Relaxed structures: Pm-3m LaPd3(100) on Fm-3m TaN(100)

5 cells of LaPd3(100) on 9 of TaN(100), with [02-1] along [011]; the film is strained by −0.5% and −0.5% in the plane and +0.6% along its normal. The learned potential PET-MAD placed the film on the substrate, for up to three pairs of terminations. DFT then relaxed up to 6 Å on each side of the interface, with the rest of the substrate held and the rest of the film rigid, and the same atoms of each slab alone.

The strained slab of Pm-3m LaPd3(100) alone (15 La and 45 Pd atoms), relaxed in r2SCAN+rVV10:
60
Lattice="9.3095 0 0 0 9.3095 0 0 0 24" pbc="T T F"
Pd 7.773 0.927 6.738
Pd 4.983 1.859 6.738
Pd 2.187 2.789 6.738
Pd 8.707 3.721 6.738
Pd 5.911 4.651 6.738
Pd 3.121 5.583 6.738
Pd 0.325 6.513 6.738
Pd 6.845 7.445 6.738
Pd 4.049 8.374 6.738
Pd 1.259 9.307 6.738
La 0.327 1.858 8.673
La 4.051 3.72 8.673
La 7.774 5.581 8.673
La 2.189 7.443 8.673
La 5.912 9.305 8.673
Pd 3.119 0.927 8.772
Pd 6.843 2.789 8.772
Pd 1.257 4.651 8.772
Pd 4.981 6.513 8.772
Pd 8.705 8.375 8.772
Pd 7.774 0.928 10.84
Pd 4.983 1.86 10.841
Pd 2.189 2.79 10.84
Pd 8.707 3.722 10.841
Pd 5.912 4.651 10.84
Pd 3.121 5.584 10.841
Pd 0.327 6.513 10.84
Pd 6.845 7.446 10.841
Pd 4.051 8.375 10.84
Pd 1.259 9.308 10.841
Pd 3.12 0.928 12.918
La 0.326 1.859 12.903
Pd 6.844 2.79 12.918
La 4.05 3.721 12.903
Pd 1.258 4.652 12.918
La 7.774 5.583 12.903
Pd 4.982 6.514 12.918
La 2.188 7.445 12.903
Pd 8.706 8.376 12.918
La 5.912 9.306 12.903
Pd 1.263 0 15.043
Pd 7.779 0.927 15.043
Pd 4.987 1.862 15.043
Pd 2.193 2.789 15.043
Pd 8.711 3.724 15.043
Pd 5.917 4.651 15.043
Pd 3.125 5.585 15.043
Pd 0.331 6.513 15.043
Pd 6.849 7.447 15.043
Pd 4.055 8.375 15.043
Pd 3.127 0.927 16.876
Pd 6.851 2.789 16.876
Pd 1.265 4.651 16.876
Pd 4.989 6.512 16.876
Pd 8.712 8.374 16.876
La 0.332 1.86 17.262
La 4.056 3.722 17.262
La 7.779 5.584 17.262
La 2.194 7.446 17.262
La 5.918 9.307 17.262

The interface (15 La, 54 N, 45 Pd and 54 Ta atoms), relaxed in r2SCAN+rVV10:
168
Lattice="9.3095 0 0 0 9.3095 0 0 0 38.4" pbc="T T F"
N 2.826 3.003 6.987
N 5.929 3.003 6.987
N 9.032 3.003 6.987
N 2.826 6.106 6.987
N 5.929 6.106 6.987
N 9.032 6.106 6.987
N 2.826 9.209 6.987
N 5.929 9.209 6.987
N 9.032 9.209 6.987
Ta 1.272 1.448 7.348
Ta 4.376 1.448 7.348
Ta 7.479 1.448 7.348
Ta 1.272 4.551 7.348
Ta 4.376 4.551 7.348
Ta 7.479 4.551 7.348
Ta 1.272 7.654 7.348
Ta 4.376 7.654 7.348
Ta 7.479 7.654 7.348
Ta 2.865 3.025 9.273
Ta 5.969 3.025 9.273
Ta 9.072 3.025 9.273
Ta 2.865 6.128 9.273
Ta 5.969 6.128 9.273
Ta 9.072 6.128 9.273
Ta 2.865 9.231 9.273
Ta 5.969 9.231 9.273
Ta 9.072 9.231 9.273
N 1.314 1.476 9.524
N 4.418 1.476 9.524
N 7.521 1.476 9.524
N 1.314 4.58 9.524
N 4.418 4.58 9.524
N 7.521 4.58 9.524
N 1.314 7.683 9.524
N 4.418 7.683 9.524
N 7.521 7.683 9.524
N 2.802 3.011 11.528
N 5.905 3.011 11.528
N 9.009 3.011 11.528
N 2.802 6.114 11.528
N 5.905 6.114 11.528
N 9.009 6.114 11.528
N 2.802 9.217 11.528
N 5.905 9.217 11.528
N 9.009 9.217 11.528
Ta 1.259 1.462 11.739
Ta 4.362 1.462 11.739
Ta 7.465 1.462 11.739
Ta 1.259 4.565 11.739
Ta 4.362 4.565 11.739
Ta 7.465 4.565 11.739
Ta 1.259 7.668 11.739
Ta 4.362 7.668 11.739
Ta 7.465 7.668 11.739
Ta 3.095 0.163 13.696
Ta 6.196 0.171 13.712
Ta 9.297 0.169 13.704
Ta 3.089 3.287 13.708
Ta 6.201 3.265 13.712
Ta 9.283 3.273 13.715
Ta 3.099 6.356 13.716
Ta 6.205 6.37 13.71
Ta 9.291 6.374 13.709
N 1.538 1.718 13.982
N 4.63 1.717 14.001
N 7.734 1.716 14.013
N 1.521 4.808 14.013
N 4.651 4.817 14.019
N 7.736 4.813 14.048
N 1.533 7.917 13.979
N 4.644 7.914 13.988
N 7.747 7.92 14.014
N 3.006 0.07 15.959
N 6.122 0.06 15.98
N 9.239 0.155 15.972
N 3.073 3.195 15.993
N 6.088 3.221 16.025
N 9.232 3.158 16.014
N 2.969 6.311 15.965
N 9.278 6.297 15.995
N 6.147 6.366 16.014
Ta 1.519 1.6 16.212
Ta 4.528 1.595 16.224
Ta 7.655 1.684 16.237
Ta 1.443 4.723 16.23
Ta 4.609 4.786 16.239
Ta 7.706 7.837 16.231
Ta 1.469 7.877 16.213
Ta 4.52 7.882 16.209
Ta 7.688 4.769 16.298
Ta 6.269 0.281 18.164
Ta 2.879 3.38 18.188
Ta 3.214 6.231 18.161
Ta 9.13 9.247 18.187
Ta 3.098 0.16 18.333
Ta 6.264 3.084 18.291
Ta 0.042 3.353 18.269
Ta 6.035 6.209 18.293
Ta 9.138 6.411 18.273
N 1.454 1.626 18.356
N 4.549 1.745 18.407
N 1.563 7.844 18.356
N 4.667 7.936 18.381
N 7.921 1.685 18.496
N 4.614 4.585 18.515
N 1.482 4.994 18.5
N 7.508 7.853 18.501
N 7.682 4.763 18.582
La 0.395 1.237 20.977
La 4.153 2.826 21.006
La 1.974 6.795 20.986
La 5.748 8.363 21.005
Pd 6.782 1.924 21.127
Pd 1.284 3.866 21.105
La 7.711 4.791 21.098
Pd 4.848 5.74 21.123
Pd 8.658 7.674 21.103
Pd 3.071 0.149 21.247
Pd 7.728 0.142 23.096
Pd 8.659 2.938 23.145
Pd 3.061 4.804 23.096
Pd 0.275 5.735 23.14
Pd 6.792 6.663 23.149
Pd 4.965 1.056 23.172
Pd 2.151 2.046 23.164
Pd 5.858 3.867 23.155
Pd 3.978 7.559 23.166
Pd 1.169 8.544 23.161
Pd 3.066 0.145 25.212
Pd 6.796 2.011 25.235
Pd 1.202 3.874 25.236
Pd 4.933 5.727 25.236
Pd 8.65 7.588 25.236
La 0.267 1.07 25.258
La 3.99 2.946 25.26
La 7.724 4.799 25.275
La 2.141 6.654 25.258
La 5.868 8.529 25.26
Pd 7.721 0.144 27.316
Pd 4.93 1.077 27.314
Pd 2.135 2.006 27.316
Pd 8.654 2.939 27.314
Pd 5.859 3.868 27.316
Pd 3.068 4.801 27.314
Pd 0.274 5.73 27.316
Pd 6.792 6.663 27.314
Pd 3.997 7.592 27.316
Pd 1.207 8.525 27.314
Pd 3.067 0.144 29.385
Pd 6.79 2.006 29.385
Pd 1.205 3.868 29.385
Pd 4.929 5.73 29.385
Pd 8.652 7.592 29.385
La 0.275 1.075 29.483
La 3.999 2.937 29.483
La 7.723 4.799 29.483
La 2.137 6.661 29.483
La 5.861 8.522 29.483
Pd 7.72 0.143 31.418
Pd 4.929 1.075 31.418
Pd 2.135 2.005 31.418
Pd 8.653 2.937 31.418
Pd 5.858 3.867 31.418
Pd 3.067 4.799 31.418
Pd 0.273 5.729 31.418
Pd 6.791 6.661 31.418
Pd 3.996 7.591 31.418
Pd 1.205 8.523 31.418

The strained slab of Pm-3m LaPd3(100) alone (15 La and 45 Pd atoms), relaxed in r2SCAN+rVV10:
60
Lattice="9.3095 0 0 0 9.3095 0 0 0 24" pbc="T T F"
La 0.135 0.942 6.78
La 3.858 2.804 6.782
La 7.582 4.666 6.782
La 1.997 6.528 6.782
La 5.72 8.391 6.782
Pd 2.928 0.011 7.149
Pd 6.653 1.872 7.149
Pd 1.066 3.734 7.149
Pd 4.79 5.596 7.149
Pd 8.515 7.459 7.149
Pd 7.583 0.011 8.982
Pd 4.79 0.942 8.982
Pd 1.997 1.873 8.982
Pd 8.514 2.804 8.982
Pd 5.721 3.734 8.981
Pd 2.928 4.666 8.982
Pd 0.135 5.596 8.982
Pd 6.652 6.528 8.982
Pd 3.859 7.458 8.982
Pd 1.066 8.39 8.982
Pd 2.927 0.011 11.078
La 0.134 0.941 11.106
Pd 6.65 1.873 11.078
La 3.857 2.803 11.106
Pd 1.065 3.735 11.078
La 7.581 4.665 11.106
Pd 4.789 5.596 11.077
La 1.996 6.527 11.106
Pd 8.513 7.458 11.078
La 5.719 8.389 11.106
Pd 7.58 0.011 13.159
Pd 4.79 0.944 13.158
Pd 1.995 1.873 13.159
Pd 8.513 2.805 13.158
Pd 5.718 3.735 13.159
Pd 2.928 4.667 13.158
Pd 0.133 5.597 13.159
Pd 6.651 6.529 13.158
Pd 3.856 7.458 13.159
Pd 1.066 8.391 13.158
Pd 2.926 0.011 15.228
Pd 6.65 1.873 15.228
Pd 1.064 3.735 15.228
Pd 4.788 5.596 15.228
Pd 8.511 7.458 15.228
La 0.135 0.941 15.327
La 3.858 2.803 15.327
La 7.582 4.665 15.327
La 1.996 6.527 15.327
La 5.72 8.389 15.327
Pd 7.579 0.01 17.262
Pd 4.788 0.942 17.262
Pd 1.994 1.872 17.262
Pd 8.512 2.804 17.262
Pd 5.718 3.734 17.262
Pd 2.926 4.666 17.262
Pd 0.132 5.596 17.262
Pd 6.65 6.528 17.262
Pd 3.856 7.457 17.262
Pd 1.065 8.389 17.262
